Relaxed structures from a DFT study of these cases:
- a regular Sn-Al bond with added H near the interface of amorphous Al2O3 on SnO(001)
- a regular Sn-Al bond near the interface of amorphous Al2O3 on SnO(001)

They can include metastable forms and reference structures, such as a clean host or a free molecule. Learned potentials proposed many of the starting structures, and made any amorphous part.

A periodic cell (Al50HO123Sn48, net moment 1 μB), relaxed in r2SCAN+rVV10:
222
Lattice="10.7281 0 0 0 10.7281 0 0 0 28.4067" pbc="T T T"
Sn 7.025 1.891 1.64
Sn 10.022 4.771 1.623
Sn 7.084 7.522 1.627
Sn 1.73 2.038 1.739
Sn 4.388 4.678 1.655
Sn 9.695 10.137 1.685
Sn 1.785 7.486 1.877
Sn 4.244 10.037 1.897
O 8.539 3.399 2.66
O 5.873 6.002 2.763
O 3.185 6.068 2.845
O 8.554 6.069 2.753
O 5.624 0.643 2.858
O 8.302 0.73 2.939
O 0.279 0.765 2.855
O 5.855 3.318 2.876
O 0.473 3.446 2.932
O 3.164 3.369 2.921
O 0.514 6.142 2.922
O 5.671 8.678 2.862
O 0.318 8.828 2.853
O 8.371 8.764 2.896
O 2.937 0.696 3.015
O 2.991 8.726 3.184
Sn 7.223 4.697 3.553
Sn 9.75 2.082 4.021
Sn 9.774 7.455 4.035
Sn 4.388 2.016 4.108
Sn 1.816 4.722 4.089
Sn 4.447 7.351 4.119
Sn 7.035 10.078 4.073
Sn 1.57 10.144 4.152
H 7.322 4.661 5.255
Sn 1.795 1.933 6.521
Sn 7.149 1.899 6.526
Sn 4.576 4.575 6.54
Sn 9.962 4.62 6.526
Sn 1.832 7.294 6.528
Sn 7.191 7.284 6.536
Sn 4.398 9.938 6.529
Sn 9.758 9.978 6.516
O 5.735 0.545 7.624
O 0.37 0.602 7.616
O 3.216 3.245 7.643
O 8.582 3.262 7.602
O 3.244 5.929 7.628
O 8.61 5.948 7.646
O 0.398 8.642 7.609
O 5.769 8.593 7.63
O 3.05 0.563 7.686
O 8.412 0.58 7.715
O 5.899 3.226 7.74
O 0.531 3.281 7.716
O 5.933 5.908 7.699
O 0.571 5.96 7.703
O 8.45 8.626 7.715
O 3.092 8.607 7.751
Sn 4.474 1.888 8.834
Sn 9.834 1.924 8.812
Sn 1.899 4.602 8.832
Sn 7.27 4.581 8.828
Sn 4.513 7.254 8.832
Sn 9.874 7.292 8.825
Sn 1.712 9.968 8.821
Sn 7.08 9.953 8.832
Sn 1.866 1.773 11.242
Sn 10.018 4.427 11.225
Sn 9.801 9.901 11.248
Sn 7.2 1.792 11.307
Sn 4.697 4.464 11.272
Sn 1.968 7.173 11.264
Sn 7.196 7.177 11.273
Sn 4.444 9.834 11.336
O 0.401 0.483 12.338
O 3.32 3.104 12.332
O 8.7 5.819 12.332
O 0.435 8.51 12.334
O 5.771 0.454 12.444
O 0.62 3.139 12.448
O 8.661 3.136 12.372
O 0.663 5.833 12.419
O 3.343 5.805 12.37
O 5.826 8.507 12.439
O 3.082 0.449 12.499
O 8.442 0.436 12.489
O 5.977 3.134 12.549
O 6.028 5.811 12.475
O 8.507 8.476 12.53
O 3.13 8.485 12.583
Sn 9.946 7.146 13.334
Sn 2.022 4.428 13.513
Sn 4.517 1.801 13.636
Sn 9.92 1.816 13.601
Sn 7.352 4.472 13.611
Sn 1.738 9.872 13.625
Sn 7.125 9.852 13.628
Sn 4.571 7.129 13.665
O 10.494 4.559 15.607
Al 10.413 6.523 15.867
O 1.52 6.255 16.053
O 3.094 8.8 16.415
Al 1.379 4.529 16.522
O 0.108 8.197 16.654
O 8.947 6.06 16.901
Al 1.888 7.716 16.942
O 2.601 3.491 17.046
Al 9.533 4.383 17.08
O 8.885 0.05 17.301
O 0.562 1.621 17.305
O 8.63 2.973 17.564
Al 9.871 9.294 17.623
Al 3.868 9.79 17.579
O 5.806 4.043 17.662
Al 2.187 2.008 17.812
O 3.388 0.707 17.895
Al 9.694 1.527 17.869
O 0.281 4.704 18.044
O 8.311 8.541 17.958
O 5.651 9.409 17.974
Al 7.331 10.217 18.172
Al 6.96 2.98 18.363
Al 8.357 6.846 18.367
O 4.365 6.687 18.486
O 1.723 7.105 18.646
O 6.701 1.237 18.692
O 6.757 6.638 18.912
Al 5.732 5.146 19.012
Al 5.532 7.905 18.969
O 3.053 9.316 19.102
O 10.703 9.435 19.201
Al 0.489 5.912 19.355
O 9.576 1.249 19.593
O 9.449 6.188 19.582
O 2.191 1.944 19.679
Al 3.225 6.16 19.686
Al 3.007 0.279 19.814
O 7.081 4.079 19.797
Al 1.57 8.579 19.922
O 7.67 10.119 19.962
O 1.881 5.015 20.19
O 4.562 5.148 20.432
Al 9.527 10.086 20.44
Al 6.418 0.785 20.46
O 4.553 0.585 20.652
O 5.671 8.397 20.702
Al 2.083 3.309 20.805
O 0.531 7.281 20.775
O 2.98 7.355 21.032
Al 9.969 2.038 21.066
O 1.873 10.001 21.084
O 8.929 8.477 21.306
O 6.232 2.301 21.424
Al 9.403 6.69 21.356
Al 7.215 9.008 21.529
O 0.56 3.062 21.602
Al 7.233 3.892 21.567
O 10.042 0.412 21.825
O 3.547 3.171 21.806
O 8.833 3.155 21.832
O 7.85 5.81 21.894
Al 4.441 7.924 21.906
Al 4.61 1.796 21.965
Al 1.469 6.434 22.076
O 6.844 10.683 22.102
Al 4.326 4.847 22.223
O 10.563 5.593 22.355
O 4.97 6.497 22.735
Al 2.076 9.487 22.742
Al 10.092 3.912 22.929
O 2.611 5.291 22.903
O 6.001 4.325 23.013
O 3.838 9.217 22.963
Al 6.714 6.345 23.144
O 6.895 8.24 23.098
O 1.472 7.853 23.233
Al 10.485 0.582 23.534
Al 7.373 0.609 23.614
O 4.373 1.079 23.558
O 1.343 10.618 23.848
O 10.475 2.299 23.937
O 7.276 2.265 24.132
O 8.937 10.682 24.129
O 9.098 4.403 24.351
Al 4.65 9.977 24.354
Al 2.639 4.825 24.633
Al 5.848 3.352 24.676
O 3.981 3.674 24.654
O 6.399 10.396 24.824
O 7.127 6.623 24.853
Al 1.43 7.447 24.94
Al 6.917 8.436 24.902
Al 3.717 1.831 25.096
O 1.056 4.298 25.209
O 5.119 8.403 25.261
Al 8.372 2.984 25.43
O 2.873 6.437 25.418
O 10.654 6.721 25.47
Al 0.47 2.539 25.583
O 3.586 10.608 25.636
O 2.08 1.834 25.703
Al 10.073 5.025 25.706
Al 1.665 0.001 25.814
O 1.409 8.91 25.823
O 5.277 2.031 25.892
O 6.963 4.021 25.909
Al 9.08 10.597 25.917
O 10.676 0.589 25.992
O 8.454 8.858 26.032
Al 4.304 7.205 26.305
Al 6.302 0.733 26.424
O 8.005 1.179 26.432
Al 7.047 5.705 26.355
O 9.835 3.321 26.462
Al 9.576 7.549 26.679
O 8.751 5.973 26.875
O 5.532 6.224 27.011
O 3.409 8.238 27.446
Al 3.866 9.994 27.393
Al 1.582 8.688 27.614
O 5.512 10.498 27.597
O 2.115 10.408 27.696
O 10.66 8.144 27.9

A periodic cell (Al50HO123Sn48, charge -1), relaxed in r2SCAN+rVV10:
222
Lattice="10.7281 0 0 0 10.7281 0 0 0 28.4067" pbc="T T T"
Sn 4.26 4.652 1.466
Sn 7.115 7.474 1.54
Sn 6.977 2.024 1.638
Sn 1.55 2.039 1.742
Sn 9.714 4.777 1.694
Sn 9.71 10.201 1.74
Sn 1.739 7.479 1.849
Sn 4.28 10.019 1.864
O 5.673 6.075 2.343
O 5.544 3.306 2.662
O 5.625 0.63 2.837
O 8.259 3.439 2.783
O 3.059 6.007 2.764
O 8.384 6.144 2.844
O 0.395 6.164 2.845
O 5.772 8.692 2.804
O 2.913 0.648 2.905
O 8.283 0.78 2.923
O 2.905 3.317 2.854
O 0.225 3.486 2.945
O 8.453 8.831 2.888
O 0.387 8.85 2.877
O 0.247 0.791 3.019
O 3.075 8.671 3.105
Sn 6.923 4.792 3.878
Sn 4.511 7.217 3.907
Sn 4.309 2.063 3.961
Sn 1.723 4.723 4.034
Sn 9.729 7.452 4
Sn 7.029 10.081 4.008
Sn 9.598 2.155 4.052
Sn 1.621 10.133 4.135
H 8.397 4.546 5.262
Sn 9.931 4.588 6.415
Sn 7.135 1.937 6.513
Sn 4.561 4.566 6.506
Sn 7.233 7.288 6.487
Sn 4.353 9.941 6.52
Sn 9.74 9.987 6.539
Sn 1.749 1.976 6.61
Sn 1.841 7.246 6.588
O 5.685 0.558 7.609
O 8.63 3.256 7.598
O 8.694 5.97 7.597
O 0.38 8.65 7.626
O 5.761 8.603 7.592
O 0.313 0.58 7.684
O 3.002 0.559 7.723
O 8.356 0.597 7.707
O 3.244 3.238 7.688
O 3.32 5.918 7.67
O 6.003 5.922 7.656
O 8.44 8.641 7.733
O 5.925 3.242 7.776
O 3.089 8.598 7.796
O 0.707 6.034 7.926
O 0.615 3.198 7.974
Sn 4.478 1.885 8.832
Sn 7.322 4.609 8.772
Sn 4.566 7.249 8.805
Sn 9.911 7.272 8.833
Sn 1.69 9.951 8.83
Sn 7.056 9.958 8.788
Sn 9.826 1.934 8.853
Sn 1.948 4.598 8.917
Sn 1.829 1.781 11.303
Sn 4.695 4.483 11.324
Sn 10.013 4.451 11.269
Sn 1.979 7.197 11.321
Sn 7.185 7.22 11.308
Sn 9.759 9.934 11.292
Sn 7.15 1.833 11.357
Sn 4.397 9.855 11.402
O 0.343 0.502 12.41
O 3.306 3.112 12.375
O 8.638 3.176 12.412
O 3.363 5.816 12.437
O 8.711 5.854 12.361
O 0.42 8.537 12.367
O 5.714 0.483 12.502
O 8.382 0.477 12.535
O 0.598 3.157 12.52
O 6.046 5.844 12.522
O 0.682 5.857 12.477
O 5.804 8.54 12.492
O 3.024 0.461 12.577
O 8.489 8.513 12.603
O 5.957 3.164 12.652
O 3.112 8.495 12.684
Sn 9.943 7.176 13.365
Sn 9.875 1.847 13.649
Sn 2.022 4.44 13.551
Sn 4.482 1.825 13.701
Sn 7.353 4.513 13.659
Sn 4.578 7.148 13.725
Sn 1.691 9.885 13.687
Sn 7.089 9.887 13.676
O 10.512 4.561 15.611
Al 10.432 6.524 15.875
O 1.54 6.257 16.059
O 3.118 8.797 16.416
Al 1.407 4.526 16.512
O 0.134 8.194 16.67
O 8.968 6.056 16.91
Al 1.911 7.716 16.947
O 2.626 3.497 17.069
Al 9.557 4.381 17.084
O 8.914 0.047 17.307
O 0.591 1.618 17.309
O 8.658 2.969 17.571
Al 9.897 9.292 17.633
Al 3.894 9.789 17.577
O 5.833 4.036 17.663
Al 2.214 2.006 17.818
O 3.416 0.705 17.894
Al 9.723 1.524 17.876
O 0.305 4.702 18.044
O 8.336 8.537 17.959
O 5.676 9.404 17.973
Al 7.358 10.212 18.17
Al 6.987 2.974 18.366
Al 8.382 6.844 18.373
O 4.389 6.682 18.482
O 1.751 7.099 18.648
O 6.728 1.231 18.69
O 6.781 6.634 18.912
Al 5.759 5.139 19.012
Al 5.554 7.901 18.968
O 3.08 9.311 19.097
O 0.003 9.43 19.208
Al 0.516 5.906 19.357
O 9.606 1.243 19.599
O 9.476 6.185 19.584
O 2.217 1.933 19.682
Al 3.251 6.154 19.684
Al 3.033 0.27 19.818
O 7.107 4.076 19.797
Al 1.602 8.569 19.927
O 7.699 10.113 19.959
O 1.909 5.007 20.184
O 4.586 5.141 20.425
Al 9.556 10.08 20.448
Al 6.446 0.777 20.459
O 4.581 0.577 20.648
O 5.695 8.395 20.697
Al 2.111 3.303 20.804
O 0.559 7.274 20.776
O 3.009 7.353 21.026
Al 10.001 2.026 21.076
O 1.907 9.992 21.083
O 8.955 8.469 21.305
O 6.257 2.295 21.415
Al 9.428 6.681 21.36
Al 7.24 9.001 21.528
O 0.589 3.058 21.597
Al 7.26 3.883 21.568
O 10.078 0.401 21.832
O 8.862 3.149 21.825
O 3.577 3.163 21.796
O 7.874 5.804 21.889
Al 4.47 7.921 21.907
Al 4.637 1.787 21.965
Al 1.493 6.428 22.08
O 6.873 10.678 22.096
Al 4.351 4.837 22.22
O 10.589 5.585 22.35
O 4.994 6.488 22.724
Al 2.106 9.48 22.745
Al 10.119 3.903 22.931
O 2.638 5.281 22.893
O 6.026 4.318 23.003
O 3.867 9.213 22.96
Al 6.736 6.334 23.139
O 6.914 8.229 23.089
O 1.502 7.844 23.231
Al 7.394 0.597 23.615
Al 10.513 0.568 23.553
O 4.396 1.072 23.554
O 1.379 10.614 23.841
O 10.5 2.292 23.923
O 7.296 2.258 24.114
O 8.956 10.664 24.118
O 9.115 4.393 24.338
Al 4.669 9.963 24.368
O 4.005 3.662 24.642
Al 2.662 4.814 24.628
Al 5.869 3.339 24.672
O 7.143 6.611 24.843
O 6.418 10.384 24.814
Al 1.453 7.44 24.945
Al 6.933 8.426 24.898
Al 3.741 1.813 25.1
O 1.073 4.29 25.183
O 5.136 8.384 25.245
Al 8.393 2.967 25.426
O 2.895 6.424 25.408
O 10.672 6.713 25.454
Al 0.494 2.533 25.573
O 3.612 10.608 25.641
O 2.102 1.83 25.7
Al 10.086 5.019 25.698
O 1.442 8.902 25.82
Al 1.697 10.717 25.829
O 5.305 2.023 25.885
O 6.986 4.009 25.897
Al 9.102 10.578 25.91
O 10.698 0.576 25.951
O 8.463 8.845 26.007
Al 7.066 5.692 26.347
Al 4.321 7.197 26.307
Al 6.331 0.728 26.426
O 8.034 1.174 26.402
O 9.858 3.312 26.444
Al 9.582 7.54 26.665
O 8.774 5.956 26.841
O 5.549 6.206 26.994
O 3.427 8.228 27.437
Al 3.891 9.983 27.432
Al 1.593 8.679 27.631
O 5.554 10.458 27.562
O 2.131 10.403 27.686
O 10.652 8.169 27.863

A periodic cell (Al50HO123Sn48, charge -1), relaxed in r2SCAN+rVV10:
222
Lattice="10.7281 0 0 0 10.7281 0 0 0 28.4067" pbc="T T T"
Sn 7.153 7.572 1.436
Sn 4.54 4.675 1.597
Sn 10.008 4.775 1.572
Sn 7.11 2.132 1.699
Sn 9.721 10.224 1.666
Sn 1.78 2.028 1.795
Sn 1.816 7.445 1.828
Sn 4.267 10.115 1.881
O 8.698 6.302 2.349
O 5.883 6.151 2.502
O 5.662 0.757 2.788
O 8.601 3.554 2.762
O 3.224 6.019 2.758
O 0.342 8.8 2.775
O 5.692 8.793 2.764
O 8.384 8.895 2.794
O 0.309 0.734 2.925
O 8.331 0.86 2.937
O 3.22 3.338 2.909
O 0.58 6.087 2.882
O 0.539 3.401 2.966
O 5.893 3.459 2.951
O 2.985 0.669 3.093
O 3.021 8.687 3.099
Sn 9.728 7.44 3.842
Sn 7.271 4.884 3.896
Sn 4.588 7.317 3.924
Sn 9.774 2.148 4.023
Sn 1.893 4.722 4.025
Sn 7.051 10.108 4.003
Sn 4.504 2.082 4.076
Sn 1.595 10.076 4.126
H 7.186 3.466 5.328
Sn 7.215 1.863 6.428
Sn 1.805 1.938 6.538
Sn 4.605 4.542 6.497
Sn 9.949 4.585 6.501
Sn 1.818 7.332 6.519
Sn 7.173 7.256 6.505
Sn 4.429 9.921 6.592
Sn 9.699 9.977 6.598
O 0.397 0.629 7.639
O 8.62 3.151 7.585
O 3.242 5.947 7.577
O 3.046 0.594 7.725
O 5.909 3.119 7.683
O 0.555 3.308 7.721
O 3.241 3.266 7.654
O 5.93 5.819 7.708
O 8.605 5.856 7.654
O 0.566 5.985 7.684
O 5.747 8.495 7.664
O 0.371 8.663 7.668
O 5.694 0.393 7.83
O 8.428 8.53 7.769
O 3.072 8.62 7.797
O 8.499 0.438 7.977
Sn 4.507 1.863 8.837
Sn 9.848 1.884 8.846
Sn 7.273 4.483 8.77
Sn 1.917 4.619 8.78
Sn 4.503 7.195 8.817
Sn 9.86 7.24 8.817
Sn 1.708 9.982 8.829
Sn 7.076 9.861 8.921
Sn 9.977 4.421 11.244
Sn 1.834 1.79 11.274
Sn 4.671 4.464 11.3
Sn 7.143 7.143 11.315
Sn 1.932 7.208 11.302
Sn 9.761 9.901 11.297
Sn 7.167 1.747 11.356
Sn 4.399 9.826 11.392
O 0.367 0.506 12.375
O 3.298 3.128 12.375
O 8.633 3.102 12.392
O 3.309 5.83 12.391
O 8.667 5.78 12.394
O 0.638 5.86 12.445
O 0.382 8.538 12.402
O 5.733 0.414 12.52
O 0.591 3.164 12.486
O 5.773 8.468 12.483
O 8.409 0.405 12.577
O 3.043 0.475 12.551
O 5.954 3.095 12.575
O 5.994 5.773 12.553
O 8.448 8.437 12.566
O 3.08 8.507 12.661
Sn 9.906 7.136 13.363
Sn 1.994 4.45 13.528
Sn 9.893 1.822 13.638
Sn 7.326 4.431 13.649
Sn 4.482 1.803 13.677
Sn 4.526 7.115 13.713
Sn 7.083 9.809 13.679
Sn 1.695 9.901 13.675
O 10.485 4.558 15.617
Al 10.404 6.523 15.878
O 1.511 6.258 16.063
O 3.091 8.799 16.42
Al 1.378 4.526 16.514
O 0.106 8.197 16.668
O 8.94 6.056 16.915
Al 1.883 7.717 16.949
O 2.597 3.493 17.058
Al 9.531 4.381 17.09
O 8.886 0.05 17.311
O 0.563 1.615 17.318
O 8.632 2.97 17.578
Al 9.87 9.294 17.635
Al 3.868 9.79 17.581
O 5.804 4.039 17.671
Al 2.187 2.006 17.818
O 3.391 0.706 17.897
Al 9.695 1.525 17.883
O 0.281 4.703 18.049
O 8.31 8.539 17.964
O 5.65 9.407 17.977
Al 7.332 10.214 18.176
Al 6.96 2.978 18.372
Al 8.356 6.845 18.377
O 4.364 6.686 18.488
O 6.701 1.234 18.695
O 1.724 7.104 18.651
O 6.755 6.638 18.918
Al 5.733 5.143 19.019
Al 5.529 7.905 18.974
O 3.055 9.315 19.103
O 10.704 9.434 19.21
Al 0.491 5.909 19.36
O 9.579 1.245 19.606
O 9.45 6.187 19.588
O 2.194 1.939 19.683
Al 3.226 6.159 19.69
Al 3.007 0.274 19.821
O 7.082 4.08 19.802
Al 1.575 8.574 19.93
O 7.673 10.116 19.964
O 1.884 5.012 20.188
O 4.562 5.147 20.433
Al 6.419 0.781 20.465
Al 9.531 10.085 20.452
O 4.555 0.582 20.653
O 5.669 8.399 20.704
Al 2.086 3.307 20.807
O 0.534 7.278 20.778
O 2.983 7.357 21.032
Al 9.974 2.03 21.083
O 1.879 9.996 21.086
O 8.93 8.473 21.309
O 6.231 2.299 21.42
Al 9.403 6.686 21.363
Al 7.215 9.006 21.533
O 0.563 3.064 21.598
Al 7.234 3.888 21.573
O 10.051 0.405 21.839
O 3.55 3.169 21.801
O 8.836 3.154 21.831
O 7.849 5.809 21.894
Al 4.444 7.925 21.914
Al 4.61 1.792 21.969
Al 1.468 6.433 22.083
O 6.846 10.683 22.101
Al 4.326 4.843 22.227
O 10.563 5.59 22.354
O 4.97 6.493 22.733
Al 2.079 9.484 22.749
Al 10.093 3.909 22.936
O 2.612 5.288 22.9
O 6.001 4.324 23.009
O 3.84 9.218 22.966
Al 6.713 6.341 23.146
O 6.891 8.235 23.094
O 1.471 7.849 23.234
Al 7.367 0.604 23.619
Al 10.486 0.574 23.561
O 4.369 1.077 23.558
O 1.354 10.619 23.844
O 10.477 2.299 23.924
O 7.272 2.265 24.119
O 8.928 10.671 24.124
O 9.092 4.401 24.345
Al 4.643 9.97 24.373
O 3.979 3.671 24.644
Al 2.637 4.824 24.635
Al 5.844 3.348 24.676
O 7.128 6.619 24.85
O 6.393 10.393 24.821
Al 1.421 7.443 24.946
Al 6.911 8.433 24.903
Al 3.716 1.821 25.102
O 1.049 4.298 25.191
O 5.115 8.392 25.245
Al 8.366 2.974 25.43
O 2.865 6.435 25.415
O 10.641 6.718 25.465
Al 0.469 2.54 25.575
O 3.588 10.618 25.648
O 2.075 1.836 25.701
Al 10.062 5.023 25.709
O 1.416 8.906 25.818
Al 1.67 10.723 25.829
O 10.671 0.584 25.948
O 5.279 2.032 25.886
O 6.962 4.017 25.9
Al 9.075 10.586 25.917
O 8.441 8.852 26.015
Al 4.294 7.213 26.308
Al 6.303 0.737 26.43
O 8.006 1.182 26.41
O 9.832 3.314 26.448
Al 7.038 5.7 26.353
Al 9.557 7.547 26.68
O 8.745 5.962 26.865
O 5.514 6.207 26.986
O 3.413 8.252 27.441
Al 3.86 10.012 27.446
Al 1.574 8.682 27.625
O 5.523 10.486 27.58
O 2.092 10.409 27.683
O 10.636 8.174 27.874

A periodic cell (Al50HO123Sn48, charge +1), relaxed in r2SCAN+rVV10:
222
Lattice="10.7281 0 0 0 10.7281 0 0 0 28.4067" pbc="T T T"
Sn 7.134 1.944 1.646
Sn 4.581 4.581 1.643
Sn 10.012 4.72 1.614
Sn 7.185 7.367 1.626
Sn 9.746 10.091 1.64
Sn 1.802 1.982 1.692
Sn 1.868 7.392 1.831
Sn 4.337 9.941 1.849
O 8.608 3.366 2.675
O 5.7 0.555 2.824
O 0.348 0.712 2.833
O 5.963 5.925 2.785
O 3.279 5.967 2.8
O 8.647 6.051 2.756
O 0.385 8.772 2.802
O 8.367 0.706 2.946
O 5.919 3.239 2.923
O 3.239 3.286 2.884
O 0.546 3.394 2.914
O 0.609 6.083 2.931
O 5.754 8.6 2.863
O 8.44 8.735 2.871
O 3.009 0.614 2.973
O 3.06 8.622 3.167
Sn 7.318 4.647 3.897
Sn 4.487 1.931 4.02
Sn 9.815 2.051 3.96
Sn 1.908 4.654 4.01
Sn 4.559 7.237 4.033
Sn 9.847 7.394 3.963
Sn 7.1 10.021 4.005
Sn 1.641 10.068 4.069
H 4.707 4.516 5.222
Sn 1.792 1.896 6.512
Sn 7.186 1.893 6.509
Sn 9.965 4.617 6.499
Sn 1.827 7.304 6.513
Sn 7.229 7.293 6.507
Sn 4.424 9.926 6.519
Sn 9.777 9.978 6.502
Sn 4.61 4.559 6.921
O 5.756 0.536 7.634
O 0.39 0.588 7.63
O 8.605 3.265 7.616
O 0.416 8.638 7.607
O 5.792 8.583 7.646
O 3.065 0.548 7.711
O 8.434 0.587 7.723
O 3.25 3.228 7.69
O 0.553 3.267 7.723
O 3.281 5.912 7.677
O 5.966 5.887 7.717
O 0.596 5.962 7.72
O 8.634 5.957 7.654
O 8.477 8.632 7.725
O 5.922 3.223 7.784
O 3.103 8.591 7.772
Sn 9.856 1.909 8.815
Sn 9.897 7.305 8.824
Sn 7.118 9.949 8.833
Sn 1.716 9.953 8.829
Sn 4.482 1.783 8.875
Sn 1.829 4.592 8.869
Sn 7.382 4.591 8.857
Sn 4.519 7.334 8.875
Sn 1.839 1.795 11.317
Sn 4.687 4.501 11.341
Sn 9.999 4.463 11.29
Sn 1.949 7.221 11.336
Sn 7.166 7.226 11.342
Sn 9.764 9.943 11.316
Sn 7.167 1.833 11.385
Sn 4.404 9.871 11.439
O 0.365 0.521 12.39
O 3.308 3.13 12.364
O 8.643 3.177 12.42
O 3.335 5.844 12.41
O 0.648 5.865 12.449
O 8.685 5.862 12.359
O 0.409 8.542 12.371
O 5.734 0.496 12.509
O 8.404 0.475 12.546
O 0.601 3.172 12.491
O 6.017 5.846 12.527
O 5.793 8.545 12.508
O 3.043 0.478 12.581
O 5.959 3.177 12.621
O 8.478 8.517 12.583
O 3.098 8.518 12.672
Sn 9.925 7.18 13.384
Sn 2.008 4.463 13.563
Sn 4.487 1.851 13.716
Sn 9.899 1.862 13.669
Sn 7.34 4.518 13.678
Sn 4.545 7.157 13.749
Sn 1.698 9.903 13.715
Sn 7.098 9.893 13.701
O 10.489 4.569 15.61
Al 10.412 6.53 15.903
O 1.519 6.26 16.059
O 3.087 8.806 16.382
Al 1.366 4.538 16.554
O 0.108 8.205 16.653
O 8.936 6.063 16.903
O 2.595 3.486 17.021
Al 1.892 7.723 16.955
Al 9.518 4.384 17.085
O 8.877 0.049 17.285
O 0.548 1.634 17.279
O 8.617 2.97 17.544
O 5.799 4.043 17.644
Al 9.86 9.295 17.627
Al 3.859 9.795 17.564
Al 2.176 2.006 17.799
O 3.381 0.711 17.866
Al 9.684 1.526 17.86
O 8.3 8.54 17.946
O 0.267 4.71 18.047
O 5.638 9.406 17.958
Al 7.319 10.217 18.165
Al 6.948 2.976 18.354
Al 8.341 6.849 18.372
O 4.338 6.698 18.468
O 1.704 7.106 18.643
O 6.689 1.234 18.677
O 6.737 6.637 18.896
Al 5.724 5.139 19.003
Al 5.514 7.905 18.961
O 3.023 9.321 19.073
O 10.689 9.436 19.2
Al 0.476 5.917 19.368
O 9.565 1.254 19.58
O 9.434 6.188 19.581
O 2.179 1.943 19.66
Al 3.216 6.162 19.682
Al 2.992 0.278 19.806
O 7.072 4.078 19.783
Al 1.558 8.579 19.922
O 7.659 10.119 19.952
O 1.873 5.012 20.176
O 4.555 5.153 20.419
Al 9.511 10.083 20.439
Al 6.407 0.784 20.45
O 4.542 0.584 20.635
O 5.657 8.398 20.691
Al 2.072 3.307 20.795
O 0.518 7.281 20.772
O 2.967 7.362 21.02
Al 9.955 2.041 21.055
O 1.869 10.003 21.075
O 8.914 8.476 21.3
O 6.222 2.301 21.408
Al 9.386 6.689 21.358
Al 7.199 9.007 21.524
O 0.549 3.061 21.59
Al 7.222 3.893 21.558
O 10.029 0.414 21.814
O 3.538 3.171 21.789
O 8.822 3.158 21.823
O 7.834 5.811 21.886
Al 4.431 7.923 21.899
Al 4.6 1.796 21.951
Al 1.455 6.436 22.075
O 6.832 10.684 22.093
Al 4.315 4.845 22.214
O 10.551 5.593 22.347
O 4.956 6.495 22.728
Al 2.067 9.491 22.735
Al 10.08 3.911 22.924
O 2.599 5.291 22.889
O 5.99 4.325 23.002
O 3.828 9.217 22.953
Al 6.7 6.344 23.139
O 6.878 8.24 23.092
O 1.46 7.857 23.224
Al 10.472 0.585 23.521
O 4.364 1.079 23.544
Al 7.364 0.612 23.605
O 1.33 10.623 23.837
O 10.462 2.3 23.929
O 7.267 2.268 24.123
O 8.927 10.682 24.121
O 9.088 4.407 24.345
Al 4.645 9.98 24.337
O 3.97 3.676 24.636
Al 2.626 4.825 24.619
Al 5.839 3.354 24.666
O 7.117 6.625 24.848
O 6.391 10.399 24.818
Al 1.42 7.449 24.93
Al 6.91 8.438 24.897
Al 3.706 1.837 25.078
O 1.045 4.3 25.197
O 5.111 8.409 25.258
Al 8.362 2.987 25.423
O 2.863 6.438 25.402
O 10.648 6.723 25.474
Al 0.459 2.542 25.574
O 3.569 10.605 25.613
O 2.07 1.836 25.693
Al 10.065 5.027 25.701
Al 1.652 0.007 25.795
O 1.389 8.917 25.809
O 5.263 2.034 25.879
O 6.953 4.022 25.902
Al 9.07 10.601 25.908
O 10.666 0.592 25.992
O 8.451 8.861 26.034
Al 7.039 5.706 26.35
Al 4.297 7.198 26.287
Al 6.291 0.741 26.415
O 7.995 1.181 26.426
O 9.826 3.324 26.456
Al 9.571 7.551 26.682
O 8.743 5.976 26.875
O 5.522 6.224 27.007
Al 3.86 9.984 27.347
O 3.395 8.232 27.422
Al 1.577 8.688 27.588
O 5.49 10.515 27.592
O 2.118 10.402 27.695
O 10.664 8.139 27.912
